Relaxed structures: Pm-3m HoMg(100) on Ia-3d Y3Al5O12(100)

10 cells of HoMg(100) on 1 of Y3Al5O12(100), with [03-1] along [001]; the film is strained by +0.7% and +0.7% in the plane and −0.7% along its normal. The learned potential PET-MAD placed the film on the substrate, for up to three pairs of terminations. DFT then relaxed up to 6 Å on each side of the interface, with the rest of the substrate held and the rest of the film rigid, and the same atoms of each slab alone.

The strained slab of Pm-3m HoMg(100) alone (40 Ho and 40 Mg atoms), relaxed in r2SCAN+rVV10:
80
Lattice="11.9803 0 0 0 11.9803 0 0 0 26.88" pbc="T T F"
Ho 0.859 0.273 6.951
Ho 9.246 1.471 6.951
Ho 5.652 2.669 6.951
Ho 2.057 3.867 6.951
Ho 10.444 5.065 6.951
Ho 6.85 6.263 6.951
Ho 3.255 7.461 6.951
Ho 11.642 8.659 6.951
Ho 8.047 9.857 6.951
Ho 4.454 11.055 6.951
Mg 6.85 0.273 8.728
Mg 3.255 1.471 8.728
Mg 11.642 2.669 8.728
Mg 8.047 3.867 8.728
Mg 4.453 5.065 8.728
Mg 0.859 6.263 8.728
Mg 9.245 7.461 8.728
Mg 5.651 8.659 8.728
Mg 2.057 9.857 8.728
Mg 10.444 11.055 8.728
Ho 0.859 0.273 10.573
Ho 9.245 1.471 10.573
Ho 5.651 2.669 10.573
Ho 2.057 3.867 10.573
Ho 10.444 5.065 10.573
Ho 6.849 6.263 10.573
Ho 3.255 7.461 10.573
Ho 11.642 8.659 10.573
Ho 8.047 9.857 10.573
Ho 4.453 11.055 10.573
Mg 6.849 0.273 12.454
Mg 3.255 1.471 12.454
Mg 11.641 2.669 12.454
Mg 8.047 3.867 12.454
Mg 4.453 5.065 12.454
Mg 0.859 6.263 12.454
Mg 9.245 7.461 12.454
Mg 5.651 8.659 12.454
Mg 2.057 9.857 12.454
Mg 10.443 11.055 12.454
Ho 0.859 0.273 14.323
Ho 9.245 1.471 14.323
Ho 5.651 2.669 14.323
Ho 2.057 3.867 14.323
Ho 10.443 5.065 14.323
Ho 6.849 6.263 14.323
Ho 3.255 7.461 14.323
Ho 11.641 8.659 14.323
Ho 8.047 9.857 14.323
Ho 4.453 11.055 14.323
Mg 6.851 0.273 16.199
Mg 3.257 1.471 16.199
Mg 11.643 2.669 16.199
Mg 8.049 3.868 16.199
Mg 4.455 5.066 16.199
Mg 0.861 6.263 16.199
Mg 9.247 7.462 16.199
Mg 5.653 8.66 16.199
Mg 2.059 9.858 16.199
Mg 10.445 11.056 16.199
Ho 0.858 0.275 18.113
Ho 9.244 1.473 18.113
Ho 5.65 2.671 18.113
Ho 2.056 3.869 18.113
Ho 10.442 5.067 18.113
Ho 6.848 6.265 18.113
Ho 3.254 7.463 18.113
Ho 11.64 8.661 18.113
Ho 8.046 9.859 18.113
Ho 4.452 11.057 18.113
Mg 6.85 0.275 20.068
Mg 3.256 1.473 20.068
Mg 11.642 2.671 20.068
Mg 8.048 3.869 20.068
Mg 4.454 5.067 20.068
Mg 0.86 6.265 20.068
Mg 9.246 7.463 20.068
Mg 5.652 8.661 20.068
Mg 2.058 9.859 20.068
Mg 10.444 11.057 20.068

The interface (70 Al, 40 Ho, 40 Mg, 168 O and 42 Y atoms), relaxed in r2SCAN+rVV10:
360
Lattice="11.9803 0 0 0 11.9803 0 0 0 50.4" pbc="T T F"
O 3.439 8.163 7.243
Y 3.051 6.218 7.524
O 6.467 0.231 7.784
O 0.71 5.678 7.83
O 5.258 6.114 7.89
Al 8.243 7.058 7.899
O 7.055 8.278 8.163
O 9.736 7.795 8.339
O 8.181 5.45 8.442
O 1.259 9.338 8.425
O 10.672 3.393 8.489
O 4.756 2.677 8.585
O 2.216 1.452 8.737
Al 3.095 9.035 8.723
O 3.797 10.694 8.836
Al 6.03 1.472 8.853
Y 6.052 10.543 8.92
Al 11.917 4.566 8.965
Al 5.759 7.373 9
Y 0.175 7.465 8.986
Y 5.931 4.468 9.103
Y 0.064 1.6 9.175
Al 9.174 2.773 9.246
Al 3.051 2.941 9.248
O 7.38 2.679 9.27
O 9.759 1.133 9.411
O 3.469 4.728 9.364
Al 9.351 9.175 9.414
O 8.444 10.629 9.448
O 2.385 7.197 9.461
O 1.111 3.478 9.732
O 4.723 8.543 9.737
Al 0.687 10.15 9.808
O 11.034 9.409 9.938
O 11.26 5.708 10.202
Y 3.119 0.079 10.312
O 5.476 0.472 10.266
O 6.52 6.376 10.306
O 0.582 11.776 10.281
Al 2.938 5.939 10.541
Al 9.02 11.941 10.461
Y 8.964 5.95 10.558
O 2.216 9.74 10.824
O 3.353 2.392 10.941
O 9.313 3.623 10.863
O 8.681 8.306 10.864
O 5.647 4.16 11.438
O 6.375 10.197 11.432
O 11.594 1.82 11.487
O 0.379 7.727 11.521
O 7.821 0.639 11.642
O 1.749 5.366 11.717
O 4.16 6.527 11.686
O 10.181 11.38 11.712
Y 4.468 9.026 11.948
Al 5.993 0 11.996
Al 5.955 6.003 12.042
Al 11.968 5.985 12.048
Al 7.481 8.982 12.048
Al 0 0.039 12.089
Y 1.491 2.988 12.092
Al 4.508 2.977 12.1
Y 7.472 2.958 12.11
Al 10.475 3.022 12.083
Y 10.499 8.947 12.19
Al 1.444 8.953 12.177
O 7.78 5.383 12.417
O 10.187 6.591 12.437
O 4.196 11.361 12.382
O 1.763 0.623 12.46
O 5.641 1.784 12.721
O 11.581 4.232 12.681
O 6.319 7.794 12.661
O 0.322 10.181 12.74
O 9.354 2.389 13.275
O 3.363 3.601 13.275
O 2.627 8.379 13.275
O 8.617 9.591 13.275
Al 2.995 0 13.559
Y 8.985 0 13.559
Y 2.995 5.99 13.559
Al 8.985 5.99 13.559
O 11.374 0.368 13.844
O 5.384 5.622 13.844
O 0.606 6.359 13.844
O 6.596 11.612 13.844
O 1.213 2.627 14.451
O 7.203 3.363 14.451
O 10.768 8.617 14.451
O 4.777 9.354 14.451
O 3.601 1.213 14.689
O 9.591 4.777 14.689
O 8.379 7.203 14.689
O 2.389 10.768 14.689
Al 0 1.498 15.057
Y 5.99 1.498 15.057
Al 2.995 2.995 15.057
Al 8.985 2.995 15.057
Y 0 4.493 15.057
Al 5.99 4.493 15.057
Al 0 7.488 15.057
Y 5.99 7.488 15.057
Al 2.995 8.985 15.057
Al 8.985 8.985 15.057
Y 0 10.483 15.057
Al 5.99 10.483 15.057
O 8.379 1.213 15.425
O 2.389 4.777 15.425
O 3.601 7.203 15.425
O 9.591 10.768 15.425
O 10.768 2.627 15.663
O 4.777 3.363 15.663
O 1.213 8.617 15.663
O 7.203 9.354 15.663
O 0.606 0.368 16.27
O 6.596 5.622 16.27
O 11.374 6.359 16.27
O 5.384 11.612 16.27
Y 2.995 0 16.554
Al 8.985 0 16.554
Al 2.995 5.99 16.554
Y 8.985 5.99 16.554
O 2.627 2.389 16.839
O 8.617 3.601 16.839
O 9.354 8.379 16.839
O 3.363 9.591 16.839
O 6.359 1.782 17.446
O 0.368 4.208 17.446
O 5.622 7.772 17.446
O 11.612 10.198 17.446
O 10.198 0.606 17.684
O 4.208 5.384 17.684
O 1.782 6.596 17.684
O 7.772 11.374 17.684
Al 0 0 18.052
Al 5.99 0 18.052
Al 1.498 2.995 18.052
Y 4.493 2.995 18.052
Al 7.488 2.995 18.052
Y 10.483 2.995 18.052
Al 0 5.99 18.052
Al 5.99 5.99 18.052
Y 1.498 8.985 18.052
Al 4.493 8.985 18.052
Y 7.488 8.985 18.052
Al 10.483 8.985 18.052
O 4.208 0.606 18.42
O 10.198 5.384 18.42
O 7.772 6.596 18.42
O 1.782 11.374 18.42
O 0.368 1.782 18.658
O 6.359 4.208 18.658
O 11.612 7.772 18.658
O 5.622 10.198 18.658
O 8.617 2.389 19.265
O 2.627 3.601 19.265
O 3.363 8.379 19.265
O 9.354 9.591 19.265
Al 2.995 0 19.549
Y 8.985 0 19.549
Y 2.995 5.99 19.549
Al 8.985 5.99 19.549
O 6.596 0.368 19.834
O 0.606 5.622 19.834
O 5.384 6.359 19.834
O 11.374 11.612 19.834
O 4.777 2.627 20.441
O 10.768 3.363 20.441
O 7.203 8.617 20.441
O 1.213 9.354 20.441
O 2.389 1.213 20.679
O 8.379 4.777 20.679
O 9.591 7.203 20.679
O 3.601 10.768 20.679
Y 0 1.498 21.047
Al 5.99 1.498 21.047
Al 2.995 2.995 21.047
Al 8.985 2.995 21.047
Al 0 4.493 21.047
Y 5.99 4.493 21.047
Y 0 7.488 21.047
Al 5.99 7.488 21.047
Al 2.995 8.985 21.047
Al 8.985 8.985 21.047
Al 0 10.483 21.047
Y 5.99 10.483 21.047
O 9.591 1.213 21.415
O 3.601 4.777 21.415
O 2.389 7.203 21.415
O 8.379 10.768 21.415
O 7.203 2.627 21.653
O 1.213 3.363 21.653
O 4.777 8.617 21.653
O 10.768 9.354 21.653
O 5.384 0.368 22.26
O 11.374 5.622 22.26
O 6.596 6.359 22.26
O 0.606 11.612 22.26
Y 2.995 0 22.545
Al 8.985 0 22.545
Al 2.995 5.99 22.545
Y 8.985 5.99 22.545
O 3.363 2.389 22.829
O 9.354 3.601 22.829
O 8.617 8.379 22.829
O 2.627 9.591 22.829
O 11.632 1.778 23.409
O 5.624 4.205 23.413
O 0.354 7.762 23.422
O 6.357 10.193 23.427
O 7.764 0.603 23.66
O 1.788 5.379 23.697
O 4.202 6.582 23.705
O 10.201 11.377 23.675
Y 1.497 2.992 24.025
Al 4.492 3.008 24.023
Y 7.469 2.968 23.985
Al 10.491 2.971 23.996
Al 0.02 5.982 24.034
Al 5.966 5.984 24.037
Al 1.493 8.964 24.007
Y 4.496 8.986 24.011
Al 7.498 8.998 24.042
Y 10.488 8.992 24.039
Al 0.022 11.978 24.047
Al 5.983 11.977 24.041
O 1.801 0.585 24.429
O 7.755 5.371 24.404
O 10.203 6.571 24.422
O 4.206 11.396 24.439
O 5.616 1.798 24.637
O 11.58 4.195 24.644
O 6.364 7.781 24.649
O 0.383 10.18 24.63
O 9.333 2.331 25.156
O 3.385 3.678 25.227
O 2.628 8.305 25.179
O 8.64 9.617 25.24
Al 8.964 5.978 25.527
Al 3.002 0.013 25.645
Y 8.995 11.95 25.571
Y 2.994 5.975 25.744
O 11.392 0.346 25.817
O 5.389 5.627 25.845
O 0.622 6.317 25.834
O 6.623 11.638 25.804
O 1.186 2.584 26.344
O 10.822 8.63 26.428
O 4.789 9.419 26.405
O 7.201 3.324 26.453
O 3.622 1.323 26.643
O 8.414 7.269 26.594
O 9.456 4.746 26.709
O 2.397 10.69 26.657
Al 8.98 2.927 26.818
Al 2.95 8.962 26.844
Al 2.996 3.002 26.88
Y 11.933 4.448 26.948
Y 5.874 1.472 26.993
Al 0.017 7.449 27.047
Y 5.999 7.544 26.951
Al 9.057 9.021 27.027
Y 0.154 10.473 26.982
Al 6.017 10.524 27.038
Al 0.021 1.447 27.092
Al 6.042 4.524 27.061
O 9.633 10.777 27.418
O 8.434 1.24 27.489
O 10.682 2.63 27.493
O 3.692 7.381 27.473
O 2.247 4.533 27.567
O 1.258 8.561 27.585
O 7.25 9.395 27.604
O 4.806 3.413 27.704
O 6.722 5.713 28.182
O 11.278 6.291 28.196
O 5.527 11.659 28.259
Y 8.973 6.219 28.48
Al 9.151 0.009 28.671
O 9.418 8.408 28.852
Mg 3.3 7.311 29.448
Mg 10.289 2.485 29.487
Mg 4.058 11.53 29.519
Mg 2.127 4.31 29.629
Mg 7.796 9.449 29.57
Mg 0.875 0.614 29.676
Mg 5.045 3.3 29.758
Mg 11.158 8.776 29.89
Mg 11.3 5.442 30.078
Mg 6.325 6.268 30.092
Ho 6.884 0.535 31.314
Ho 10.31 11.584 31.559
Ho 8.235 4.126 31.695
Ho 1.959 10.084 31.696
Ho 5.417 8.82 31.793
Ho 3.17 1.751 31.879
Ho 9.029 7.575 31.877
Ho 11.803 3.054 32.025
Ho 4.143 5.352 32.052
Ho 1.01 6.645 32.147
Mg 7.972 10.193 33.535
Mg 9.147 1.745 33.614
Mg 5.691 2.914 33.596
Mg 11.479 9.042 33.614
Mg 4.464 11.342 33.589
Mg 0.772 0.483 33.672
Mg 10.422 5.372 33.738
Mg 6.734 6.454 33.676
Mg 3.237 7.848 33.839
Mg 2.005 4.127 33.89
Ho 6.794 0.562 35.517
Ho 3.2 1.76 35.517
Ho 11.586 2.958 35.517
Ho 7.992 4.156 35.517
Ho 4.397 5.354 35.517
Ho 0.803 6.552 35.517
Ho 9.19 7.75 35.517
Ho 5.596 8.948 35.517
Ho 2.002 10.146 35.517
Ho 10.388 11.344 35.517
Mg 0.803 0.562 37.385
Mg 9.19 1.76 37.385
Mg 5.596 2.958 37.385
Mg 2.002 4.156 37.385
Mg 10.388 5.354 37.385
Mg 6.794 6.552 37.385
Mg 3.2 7.75 37.385
Mg 11.586 8.948 37.385
Mg 7.992 10.146 37.385
Mg 4.397 11.344 37.385
Ho 6.789 0.561 39.291
Ho 3.195 1.76 39.291
Ho 11.582 2.958 39.291
Ho 7.987 4.155 39.291
Ho 4.393 5.354 39.291
Ho 0.799 6.552 39.291
Ho 9.185 7.75 39.291
Ho 5.591 8.948 39.291
Ho 1.997 10.146 39.291
Ho 10.383 11.344 39.291
Mg 0.804 0.56 41.189
Mg 9.19 1.758 41.189
Mg 5.596 2.956 41.189
Mg 2.002 4.154 41.189
Mg 10.388 5.352 41.189
Mg 6.794 6.55 41.189
Mg 3.2 7.748 41.189
Mg 11.586 8.946 41.189
Mg 7.992 10.144 41.189
Mg 4.398 11.342 41.189
Ho 6.792 0.563 43.027
Ho 3.198 1.761 43.027
Ho 11.584 2.959 43.027
Ho 7.99 4.157 43.027
Ho 4.396 5.355 43.027
Ho 0.802 6.553 43.027
Ho 9.188 7.751 43.027
Ho 5.594 8.949 43.027
Ho 2 10.147 43.027
Ho 10.386 11.345 43.027

The strained slab of Pm-3m HoMg(100) alone (40 Ho and 40 Mg atoms), relaxed in r2SCAN+rVV10:
80
Lattice="11.9803 0 0 0 11.9803 0 0 0 26.88" pbc="T T F"
Mg 0.834 0.557 6.84
Mg 5.618 2.954 6.849
Mg 10.415 5.349 6.848
Mg 6.825 6.549 6.849
Mg 3.223 7.754 6.848
Mg 8.024 10.144 6.848
Mg 9.215 1.758 6.851
Mg 2.033 4.156 6.852
Mg 11.616 8.943 6.853
Mg 4.427 11.343 6.853
Ho 6.823 0.559 8.843
Ho 3.227 1.759 8.844
Ho 11.614 2.956 8.842
Ho 8.019 4.153 8.841
Ho 4.426 5.354 8.841
Ho 0.831 6.549 8.843
Ho 9.218 7.747 8.842
Ho 5.625 8.946 8.841
Ho 2.03 10.144 8.845
Ho 10.416 11.342 8.843
Mg 0.831 0.56 10.711
Mg 9.218 1.758 10.71
Mg 5.624 2.956 10.71
Mg 2.03 4.155 10.711
Mg 10.415 5.352 10.71
Mg 6.822 6.55 10.71
Mg 3.228 7.748 10.711
Mg 11.613 8.945 10.711
Mg 8.02 10.143 10.711
Mg 4.427 11.342 10.71
Ho 6.822 0.56 12.563
Ho 3.227 1.758 12.563
Ho 11.614 2.956 12.563
Ho 8.02 4.154 12.563
Ho 4.425 5.352 12.563
Ho 0.831 6.55 12.563
Ho 9.218 7.748 12.563
Ho 5.623 8.946 12.563
Ho 2.029 10.144 12.563
Ho 10.416 11.342 12.563
Mg 0.831 0.56 14.432
Mg 9.218 1.758 14.432
Mg 5.623 2.956 14.432
Mg 2.029 4.154 14.432
Mg 10.416 5.352 14.432
Mg 6.822 6.55 14.432
Mg 3.227 7.748 14.432
Mg 11.614 8.946 14.432
Mg 8.02 10.144 14.432
Mg 4.425 11.342 14.432
Ho 6.817 0.56 16.337
Ho 3.223 1.758 16.337
Ho 11.609 2.956 16.337
Ho 8.015 4.154 16.337
Ho 4.421 5.352 16.337
Ho 0.827 6.55 16.337
Ho 9.213 7.748 16.337
Ho 5.619 8.946 16.337
Ho 2.025 10.144 16.337
Ho 10.411 11.342 16.337
Mg 0.832 0.558 18.236
Mg 9.218 1.756 18.236
Mg 5.624 2.954 18.236
Mg 2.03 4.152 18.236
Mg 10.416 5.35 18.236
Mg 6.822 6.548 18.236
Mg 3.228 7.746 18.236
Mg 11.614 8.944 18.236
Mg 8.02 10.142 18.236
Mg 4.426 11.34 18.236
Ho 6.82 0.561 20.074
Ho 3.226 1.759 20.074
Ho 11.612 2.957 20.074
Ho 8.018 4.155 20.074
Ho 4.424 5.353 20.074
Ho 0.83 6.551 20.074
Ho 9.216 7.749 20.074
Ho 5.622 8.947 20.074
Ho 2.028 10.146 20.074
Ho 10.414 11.344 20.074
